Relaxed crystal structures

RaSnWO6 (P63/mmc), relaxed in r2SCAN:
{"group": "P6_3/mmc", "cell": {"a": 5.58, "c": 9.262}, "sites": [["Ra", "2c", "1/3", "2/3", 0.25], ["Sn", "2d", "1/3", "2/3", 0.75], ["W", "2a", 0, 0, 0], ["O", "12k", 0.1652, 0.3304, 0.614]]}

RaSnWO6 (P312), relaxed in r2SCAN:
{"group": "P312", "cell": {"a": 5.401, "c": 5.822}, "sites": [["Ra", "1a", 0, 0, 0], ["Sn", "1d", "1/3", "2/3", 0.5], ["W", "1f", "2/3", "1/3", 0.5], ["O", "6l", 0.4083, 0.0183, 0.3079]]}

RaSnWO6 (Pnma), relaxed in r2SCAN:
{"group": "Pnma", "cell": {"a": 10.446, "b": 7.9, "c": 6.189}, "sites": [["Ra", "4a", 0, 0, 0], ["Sn", "4c", 0.1499, 0.25, 0.4447], ["W", "4c", 0.3514, 0.25, 0.9389], ["O", "4c", 0.0271, 0.25, 0.6957], ["O", "4c", 0.2077, 0.25, 0.1224], ["O", "4c", 0.3066, 0.25, 0.6343], ["O", "4c", 0.4635, 0.25, 0.1868], ["O", "8d", 0.1574, 0.5113, 0.4224]]}

RaSnWO6 (Pc), relaxed in r2SCAN:
{"group": "Pc", "cell": {"a": 5.453, "b": 36.25, "c": 5.836, "beta": 90.89}, "sites": [["Ra", "2a", 0, 0.0465, 0], ["Ra", "2a", 0.0024, 0.3184, 0.5062], ["Ra", "2a", 0.4992, 0.1373, 0.9996], ["Ra", "2a", 0.4986, 0.232, 0.4978], ["Sn", "2a", 0.394, 0.4688, 0.079], ["Sn", "2a", 0.4043, 0.4054, 0.5715], ["Sn", "2a", 0.893, 0.4684, 0.7776], ["Sn", "2a", 0.8996, 0.4066, 0.2869], ["W", "2a", 0.5002, 0.0458, 0.4998], ["W", "2a", 0.5104, 0.3333, 0.9811], ["W", "2a", 0.9977, 0.2279, 0.0013], ["W", "2a", 0.9993, 0.1392, 0.4998], ["O", "2a", 0.0638, 0.4387, 0.0435], ["O", "2a", 0.0714, 0.4352, 0.556], ["O", "2a", 0.1105, 0.1114, 0.2714], ["O", "2a", 0.113, 0.2548, 0.7731], ["O", "2a", 0.2116, 0.3769, 0.3307], ["O", "2a", 0.2234, 0.4981, 0.8163], ["O", "2a", 0.2374, 0.2, 0.1186], ["O", "2a", 0.2402, 0.1672, 0.6134], ["O", "2a", 0.2591, 0.0178, 0.3873], ["O", "2a", 0.297, 0.3626, 0.8243], ["O", "2a", 0.3881, 0.0732, 0.7295], ["O", "2a", 0.3933, 0.3051, 0.2028], ["O", "2a", 0.5654, 0.4385, 0.8163], ["O", "2a", 0.5687, 0.435, 0.303], ["O", "2a", 0.6045, 0.3002, 0.7766], ["O", "2a", 0.6117, 0.0733, 0.2704], ["O", "2a", 0.7157, 0.3768, 0.5304], ["O", "2a", 0.7236, 0.498, 0.04], ["O", "2a", 0.7418, 0.0179, 0.612], ["O", "2a", 0.7511, 0.2012, 0.8852], ["O", "2a", 0.7572, 0.1671, 0.3877], ["O", "2a", 0.7755, 0.3587, 0.075], ["O", "2a", 0.889, 0.1114, 0.7284], ["O", "2a", 0.8909, 0.2558, 0.2297]]}

RaSnWO6 (Pnma), relaxed in r2SCAN:
{"group": "Pnma", "cell": {"a": 9.08, "b": 7.401, "c": 9.118}, "sites": [["Ra", "4c", 0.1667, 0.25, 0.3402], ["Sn", "4a", 0, 0, 0], ["W", "4c", 0.3156, 0.25, 0.8122], ["O", "4c", -0.0223, 0.25, 0.0935], ["O", "4c", -0.0361, 0.25, 0.5652], ["O", "8d", 0.187, 0.0738, 0.8868], ["O", "8d", 0.8654, 0.0717, 0.8268]]}

RaSnWO6 (P21/m), relaxed in r2SCAN:
{"group": "P2_1/m", "cell": {"a": 8.937, "b": 6.074, "c": 5.753, "beta": 91.43}, "sites": [["Sn", "2a", 0, 0, 0], ["W", "2e", 0.3486, 0.25, 0.9859], ["Ra", "2e", 0.2628, 0.75, 0.4931], ["O", "2e", 1.0211, 0.25, 0.7694], ["O", "2e", -0.0322, 0.25, 0.2267], ["O", "4f", 0.2419, 0.0109, 0.0694], ["O", "2e", 0.3899, 0.25, 0.6867], ["O", "2e", 0.5145, 0.25, 0.153]]}

RaSnWO6 (P-1), relaxed in r2SCAN:
{"group": "P-1", "cell": {"a": 5.544, "b": 36.271, "c": 5.802, "alpha": 91.22, "beta": 90.71, "gamma": 89.56}, "sites": [["Ra", "2i", 0.9978, 0.0462, 0.7562], ["Ra", "2i", 0.986, 0.3162, 0.3035], ["Ra", "2i", 0.4934, 0.1365, 0.7679], ["Ra", "2i", 0.4873, 0.2307, 0.2788], ["Sn", "2i", 0.3621, 0.4658, 0.8887], ["Sn", "2i", 0.3805, 0.4028, 0.374], ["Sn", "2i", 0.8608, 0.466, 0.603], ["Sn", "2i", 0.8757, 0.4044, 0.1054], ["W", "2i", 0.4978, 0.0454, 0.2561], ["W", "2i", 0.4975, 0.331, 0.7784], ["W", "2i", 0.9873, 0.2261, 0.7837], ["W", "2i", 0.9931, 0.1384, 0.2683], ["O", "2i", 0.0332, 0.4378, 0.8715], ["O", "2i", 0.0482, 0.4319, 0.3804], ["O", "2i", 0.1062, 0.1107, 0.036], ["O", "2i", 0.1052, 0.2533, 0.5608], ["O", "2i", 0.1856, 0.3746, 0.1341], ["O", "2i", 0.1709, 0.4969, 0.6579], ["O", "2i", 0.2233, 0.1981, 0.8984], ["O", "2i", 0.2288, 0.1663, 0.3878], ["O", "2i", 0.2612, 0.0176, 0.1389], ["O", "2i", 0.2835, 0.36, 0.6261], ["O", "2i", 0.3839, 0.0729, 0.4893], ["O", "2i", 0.3816, 0.3033, 0.9991], ["O", "2i", 0.5355, 0.4375, 0.616], ["O", "2i", 0.545, 0.4316, 0.1066], ["O", "2i", 0.5943, 0.2976, 0.5705], ["O", "2i", 0.6089, 0.0729, 0.0301], ["O", "2i", 0.691, 0.3742, 0.3393], ["O", "2i", 0.6707, 0.4968, 0.8428], ["O", "2i", 0.7371, 0.0176, 0.3659], ["O", "2i", 0.7443, 0.2001, 0.6617], ["O", "2i", 0.7528, 0.1663, 0.1593], ["O", "2i", 0.755, 0.3566, 0.8784], ["O", "2i", 0.883, 0.1106, 0.4928], ["O", "2i", 0.8801, 0.2541, 0.0168]]}

RaSnWO6 (P41), relaxed in r2SCAN:
{"group": "P4_1", "cell": {"a": 7.25, "c": 10.212}, "sites": [["Ra", "4a", 0.7668, 0.2703, 0.585], ["Sn", "4a", 0.0304, 0.2312, -0.0046], ["W", "4a", 0.5248, 0.2412, 0.9672], ["O", "4a", 0.7719, 0.2216, 0.9137], ["O", "4a", 0.7027, 0.297, 0.3014], ["O", "4a", 1.0147, 0.0805, 0.1604], ["O", "4a", 0.606, 0.4691, 0.0694], ["O", "4a", 0.9631, 0.4502, 0.1202], ["O", "4a", 0.5702, 0.0803, 0.1097]]}

RaSnWO6 (Pc), no spin, relaxed in r2SCAN:
{"group": "Pc", "cell": {"a": 5.488, "b": 18.247, "c": 5.861, "beta": 91.1}, "sites": [["Ra", "2a", 0.0024, 0.2636, 0.5062], ["Ra", "2a", 0.5011, 0.0958, 0.4937], ["Sn", "2a", 0.402, 0.4372, 0.5748], ["Sn", "2a", 0.8961, 0.4404, 0.2997], ["W", "2a", 0.5161, 0.2937, 0.9828], ["W", "2a", 1.0018, 0.0836, -0.0012], ["O", "2a", 0.0675, 0.4988, 0.5634], ["O", "2a", 0.5668, 0.4993, 0.3156], ["O", "2a", 0.1185, 0.1383, 0.7754], ["O", "2a", 0.2058, 0.3807, 0.344], ["O", "2a", 0.2391, 0.028, 0.118], ["O", "2a", 0.3003, 0.3512, 0.829], ["O", "2a", 0.4, 0.2388, 0.2061], ["O", "2a", 0.6124, 0.2279, 0.7804], ["O", "2a", 0.7116, 0.3797, 0.5322], ["O", "2a", 0.7552, 0.0313, 0.8804], ["O", "2a", 0.7753, 0.3456, 0.0791], ["O", "2a", 0.8974, 0.1393, 0.2262]]}

RaSnWO6 (Cmcm), relaxed in r2SCAN:
{"group": "Cmcm", "cell": {"a": 5.391, "b": 14.751, "c": 7.33}, "sites": [["Ra", "4c", 0, 0.3362, 0.25], ["Sn", "4a", 0, 0, 0], ["W", "4c", 0, 0.6262, 0.25], ["O", "4c", 0, 0.9449, 0.25], ["O", "4c", 0, 0.7453, 0.25], ["O", "16h", 0.2657, 0.0959, 0.0708]]}

RaSnWO6 (P21/m), relaxed in r2SCAN:
{"group": "P2_1/m", "cell": {"a": 5.239, "b": 7.399, "c": 7.633, "beta": 109.66}, "sites": [["Ra", "2e", 0.3577, 0.25, 0.6741], ["Sn", "2a", 0, 0, 0], ["W", "2e", 0.5844, 0.25, 0.2458], ["O", "2e", 0.012, 0.25, 0.8972], ["O", "2e", 0.7906, 0.25, 0.4799], ["O", "4f", 0.2633, 0.5741, 0.865], ["O", "4f", 0.3236, 0.0707, 0.2414]]}

RaSnWO6 (P21/c), relaxed in r2SCAN:
{"group": "P2_1/c", "cell": {"a": 8.191, "b": 9.854, "c": 7.323, "beta": 116.66}, "sites": [["Ra", "4e", 0.1921, 0.0814, 0.3804], ["Sn", "4e", 0.3816, 0.7462, 0.6899], ["W", "4e", 0.2777, 0.0347, 0.9186], ["O", "4e", 0.0932, 0.1338, 0.7474], ["O", "4e", 0.1796, 0.5873, 0.5368], ["O", "4e", 0.2273, 0.5994, 0.2039], ["O", "4e", 0.3588, 0.167, 0.1269], ["O", "4e", 0.3948, 0.6608, 0.9484], ["O", "4e", 0.4797, 0.0836, 0.8612]]}
